Relaxed surfaces of Sr2In2O5 (Ima2)

Miller indices refer to the conventional cell with roughly a = 15.8 Å, b = 6.1 Å, c = 5.8 Å. A slab's termination, or an adsorbate's site, needn't be the most stable one. Unless it was free, the lattice is the bulk crystal's, which may come from another functional.

A (010) slab (16 In, 40 O and 16 Sr atoms), relaxed in PBEsol with the first 32 atoms held:
72
Lattice="5.829 0 0 0 15.7098 0 0 0 27.4385" pbc="T T F"
O 5.163 3.927 11.497
O 2.55 10.035 11.703
O 2.55 13.53 11.703
In 3.073 3.927 11.818
Sr 0.014 9.539 12.049
Sr 0.014 14.026 12.049
In 2.842 0 12.204
In 2.842 7.855 12.204
Sr 0.014 1.684 12.358
Sr 0.014 6.171 12.358
In 3.073 11.782 12.589
O 2.55 2.18 12.704
O 2.55 5.675 12.704
O 5.163 11.782 12.91
O 4.328 8.132 13.676
O 4.328 15.432 13.676
O 1.414 8.132 13.763
O 1.414 15.432 13.763
O 2.249 11.782 14.528
O 5.465 2.18 14.735
O 5.465 5.675 14.735
In 0.159 11.782 14.849
Sr 2.928 1.684 15.08
Sr 2.928 6.171 15.08
In 5.757 0 15.235
In 5.757 7.855 15.235
Sr 2.928 9.539 15.39
Sr 2.928 14.026 15.39
In 0.159 3.927 15.62
O 5.465 10.035 15.735
O 5.465 13.53 15.735
O 2.249 3.927 15.942
O 1.804 7.938 8.083
O 1.804 15.626 8.083
O 2.277 11.782 8.588
O 5.318 2.136 8.735
O 5.318 5.719 8.735
In 0.33 11.782 8.917
Sr 2.93 1.705 9.097
Sr 2.93 6.15 9.097
In 0.108 0.1 9.17
In 0.108 7.755 9.17
Sr 2.958 9.638 9.302
Sr 2.958 13.927 9.302
In 0.067 3.927 9.498
O 5.425 9.986 9.481
O 5.425 13.579 9.481
O 2.16 3.927 9.882
O 4.268 0.175 10.564
O 4.268 7.68 10.564
O 1.285 0.293 10.879
O 1.285 7.561 10.879
O 4.2 0.293 16.559
O 4.2 7.561 16.559
O 1.354 0.175 16.874
O 1.354 7.68 16.874
O 5.075 3.927 17.556
In 2.982 3.927 17.94
O 2.51 9.986 17.958
O 2.51 13.579 17.958
Sr 0.044 9.638 18.137
Sr 0.044 13.927 18.137
In 3.022 0.1 18.269
Sr 0.015 1.705 18.342
Sr 0.015 6.15 18.342
In 3.022 7.755 18.269
In 3.244 11.782 18.522
O 2.404 2.136 18.703
O 2.404 5.719 18.703
O 5.192 11.782 18.851
O 4.719 7.938 19.356
O 4.719 15.626 19.356

A (010) slab (16 In, 40 O and 16 Sr atoms), relaxed in PBEsol:
72
Lattice="5.829 0 0 0 15.7098 0 0 0 27.6125" pbc="T T F"
O 1.219 0.231 8.076
O 1.219 7.624 8.076
O 5.172 3.927 8.665
Sr 0.108 9.563 8.661
Sr 0.108 14.002 8.661
O 2.561 10.033 8.763
O 2.561 13.532 8.763
In 3.313 3.927 9.326
Sr 0.147 1.826 9.418
Sr 0.147 6.029 9.418
In 2.752 7.95 9.354
In 2.752 15.615 9.354
In 3.111 11.782 9.581
O 5.248 11.782 9.654
O 2.558 2.18 9.919
O 2.558 5.675 9.919
O 4.657 8.079 10.164
O 4.657 15.486 10.164
O 1.67 8.123 11.177
O 1.67 15.442 11.177
O 2.246 11.782 11.53
In 0.148 11.782 11.599
O 5.429 2.107 11.873
O 5.429 5.748 11.873
In 5.674 7.95 12.169
In 5.674 15.615 12.169
Sr 2.79 1.653 12.312
Sr 2.79 6.202 12.312
In 0.045 3.927 12.64
Sr 2.832 9.673 12.629
O 5.374 10.109 12.603
O 5.374 13.456 12.603
Sr 2.832 13.892 12.629
O 2.109 3.927 13.048
O 4.141 0.088 13.643
O 4.141 7.767 13.643
O 1.226 0.088 13.97
O 1.226 7.767 13.97
O 5.024 3.927 14.564
In 2.96 3.927 14.972
Sr 5.747 9.673 14.984
O 2.459 10.109 15.01
O 2.459 13.456 15.01
Sr 5.747 13.892 14.984
Sr 5.705 1.653 15.301
Sr 5.705 6.202 15.301
In 2.76 7.95 15.444
In 2.76 15.615 15.444
O 2.514 2.107 15.739
O 2.514 5.748 15.739
In 3.063 11.782 16.014
O 5.16 11.782 16.082
O 4.584 8.123 16.435
O 4.584 15.442 16.435
O 1.742 8.079 17.448
O 1.742 15.486 17.448
O 5.472 2.18 17.694
O 5.472 5.675 17.694
In 0.197 11.782 18.031
O 2.334 11.782 17.959
Sr 3.062 1.826 18.195
Sr 3.062 6.029 18.195
In 0.398 3.927 18.286
In 5.666 7.95 18.259
In 5.666 15.615 18.259
O 5.475 10.033 18.85
O 5.475 13.532 18.85
O 2.258 3.927 18.947
Sr 3.023 9.563 18.951
Sr 3.023 14.002 18.951
O 4.134 0.231 19.537
O 4.134 7.624 19.537

A (110) slab (16 In, 40 O and 16 Sr atoms), relaxed in PBEsol with the first 34 atoms held:
72
Lattice="8.9097 0 0 -3.8135 11.0166 0 0 0 26.7123" pbc="T T F"
O 5.067 2.458 11.283
Sr 7.561 2.602 11.279
O 3.16 7.967 11.283
Sr 5.654 8.111 11.279
In 4.493 4.472 11.583
In 2.586 9.98 11.583
O 8.07 0.095 11.78
O 0.333 4.787 11.802
O 6.164 5.603 11.78
O -1.574 10.296 11.802
O 1.316 2.043 11.883
O -0.591 7.552 11.883
Sr 3.604 1.233 12.894
Sr 1.698 6.741 12.894
O 3.082 4.537 13.038
O 1.175 10.045 13.038
In 1.086 3.536 13.356
In -0.821 9.045 13.356
O 7.808 3.088 13.674
O 5.901 8.597 13.674
Sr 0.53 0.169 13.818
Sr -1.376 5.677 13.818
O 1.828 2.221 14.83
O -0.079 7.729 14.83
O 4.726 2.022 14.933
O 0.904 4.985 14.911
O 2.82 7.53 14.933
O -1.002 10.493 14.911
In 6.74 2.165 15.13
In 4.833 7.673 15.13
O 7.533 0.228 15.429
Sr 3.577 4.308 15.434
O 5.626 5.736 15.429
Sr 1.67 9.816 15.434
O 3.458 8.233 7.942
O 5.758 2.069 7.987
In 5.441 8.164 8.112
Sr 7.237 0.222 8.211
Sr 5.868 4.412 8.363
O 6.485 6.73 8.994
O 2.583 1.355 9.294
O -0.252 1.549 9.326
O 0.689 6.984 9.321
O -2.731 9.631 9.255
O -1.041 4.203 9.396
In 4.547 1.459 9.481
In 2.69 6.95 9.466
Sr 1.328 3.473 9.694
O 3.599 5.043 9.673
O 1.649 10.565 9.784
Sr -0.321 9.143 9.886
In 1.033 0.429 10.473
In -0.839 5.936 10.464
In 1.13 6.616 16.246
In 3.039 1.118 16.254
Sr 0.559 3.361 16.805
O 5.331 8.721 16.911
O 7.005 3.16 17.035
Sr -0.966 8.803 17.008
In 4.857 10.77 17.194
In 6.524 5.245 17.276
O 0.437 10.861 17.315
O 1.219 1.111 17.408
O 2.194 5.127 17.438
O -0.69 6.266 17.404
O 1.461 8.263 17.409
O 3.872 2.71 17.724
Sr 5.731 1.212 18.346
Sr 3.473 8.131 18.456
In 3.655 4.455 18.625
O 3.51 10.496 18.676
O 5.108 5.825 18.758

A (011) slab (24 In, 60 O and 24 Sr atoms), relaxed in PBEsol with the first 38 atoms held:
108
Lattice="8.9097 0 0 -0.9708 14.8293 0 0 0 28.0058" pbc="T T F"
O 5.314 1.605 11.902
O 0.374 9.019 11.902
O 0.592 1.694 12.81
Sr 0.402 4.317 12.774
O 3.066 5.14 12.81
Sr 5.355 6.435 12.774
O 4.562 9.109 12.81
Sr 4.371 11.732 12.774
O 7.036 12.554 12.81
Sr 0.415 13.85 12.774
O 6.818 4.414 12.881
O 1.878 11.828 12.881
Sr 7.221 0.413 12.989
Sr 3.265 2.531 12.989
Sr 2.281 7.828 12.989
Sr 7.234 9.946 12.989
O 2.77 0.556 14.363
O 0.912 6.321 14.363
O 6.74 7.971 14.363
O 4.881 13.735 14.363
In 6.428 3.685 14.82
In 1.487 11.1 14.82
In 0.774 1.445 14.92
In 2.759 5.153 14.92
In 4.743 8.86 14.92
In 6.728 12.567 14.92
O 1.516 3.42 14.971
O 3.99 6.865 14.971
O 5.486 10.835 14.971
O 7.96 14.28 14.971
O 7.496 1.978 15.057
O 4.414 3.627 15.057
O 2.556 9.392 15.057
O -0.526 11.042 15.057
In 8.15 6.902 15.354
In 3.21 14.317 15.354
O 7.221 5.166 16.104
O 2.28 12.581 16.104
O 0.996 1.477 8.522
O 2.631 5.401 8.535
O 5.022 9.06 8.534
O 6.758 12.875 8.515
O 7.906 6.478 8.647
Sr 7.352 0.762 8.744
Sr 3.318 2.889 8.709
Sr 2.594 8.064 8.714
O 4.996 1.144 8.767
Sr 7.498 10.301 8.756
Sr 0.341 13.941 8.95
Sr 0.311 4.636 8.952
Sr 5.651 6.564 8.978
Sr 4.538 11.682 8.954
O 0.57 9.165 9.155
O 7.916 2.852 10.138
O 4.89 4.482 10.121
O -0.024 11.997 10.223
O 3.161 10.393 10.302
In -0.341 7.609 10.358
In 4.532 0.207 10.543
In 0.827 1.674 10.675
In 2.882 5.33 10.684
O 3.655 7.291 10.749
In 4.868 9.052 10.724
O 6.105 10.784 10.701
In 6.86 12.759 10.71
O 7.527 14.749 10.738
O 2.511 0.101 10.823
O 2.136 3.292 10.789
O 4.661 13.322 10.787
O 0.803 5.969 11.004
O 6.561 7.71 11.002
In 1.277 10.629 11.028
In 6.216 3.342 11.148
Sr 7.223 9.98 16.93
Sr 7.233 0.468 17.019
O 1.055 1.351 17.007
Sr 3.363 2.539 16.984
O 2.529 5.251 17.035
Sr 2.25 7.86 16.951
O 4.907 8.721 17.006
O 6.502 12.671 17.004
O 4.752 0.519 17.115
Sr 0.34 3.964 17.117
Sr 5.154 6.201 17.082
O -0.237 7.931 17.161
Sr 4.186 11.348 17.216
Sr 0.2 13.49 17.211
O 7.793 2.387 18.645
O 4.852 4.102 18.6
O 2.807 9.83 18.623
O -0.27 11.479 18.598
In 3.287 14.433 18.949
O 1.962 3.194 19.034
O 5.863 10.48 19.005
O 7.511 14.395 19.012
In 0.764 1.355 19.102
In 6.777 4.08 19.148
In 2.93 5.004 19.117
O 3.281 6.999 19.084
In 4.663 8.715 19.131
In 6.651 12.456 19.106
O 8.412 5.254 19.152
O 6.069 7.162 19.193
In 8.086 7.29 19.159
O 4.564 12.987 19.226
O 1.39 14.789 19.25
In 0.952 10.083 19.384
O 0.201 8.533 20.366

A (211) slab (12 In, 30 O and 12 Sr atoms), relaxed in PBEsol with the first 18 atoms held:
54
Lattice="8.4104 0 0 -0.1653 8.9082 0 0 0 25.7922" pbc="T T F"
O 4.184 7.673 11.405
O 0.971 3.458 11.546
In 2.07 7.942 11.491
In 6.275 7.942 11.491
O -0.021 8.162 11.667
O 6.282 1.218 12.028
Sr 8.289 5.487 12.51
O 2.798 0.891 12.639
Sr 4.307 5.386 12.699
O 2.101 6.71 13.204
In 1.797 2.544 13.255
O 6.306 7.2 13.466
In 6.558 2.292 13.726
O 6.282 4.301 13.677
Sr 4.084 8.457 14.098
O 2.798 3.974 14.288
Sr 0.102 8.355 14.287
O 0.117 1.938 14.387
O 4.197 0.837 7.733
O -0.008 0.544 7.769
In 6.324 1.13 7.889
In 2.062 1.286 7.953
O 5.726 6.029 8.032
O 1.444 3.136 8.484
Sr 7.884 7.08 8.822
Sr 4 7.454 8.846
O 6.398 2.678 9.238
In 5.743 4.601 9.437
O 6.118 8.692 9.485
O 2.277 0.373 9.785
O 1.777 6.353 9.823
In 2.097 4.34 9.97
Sr 8.319 1.541 10.389
Sr 4.381 1.53 10.598
O 4.053 4.017 10.611
O 6.757 5.879 10.749
In 6.417 5.835 15.215
O 0.116 5.883 15.162
In 2.207 5.866 15.195
O 4.291 6.161 15.241
O 5.405 1.46 15.306
O 1.951 8.15 15.892
Sr 4.301 3.533 16.129
O 6.55 7.498 16.579
Sr 0.236 3.272 16.657
In 6.304 0.552 17.02
O 6.323 4.613 16.976
In 2.659 0.696 17.17
O 2.461 2.617 17.271
O 2.204 5.533 17.287
Sr 0.279 6.974 17.438
O 8.227 0.988 17.486
Sr 4.459 6.506 17.628
O 4.475 0.006 17.917
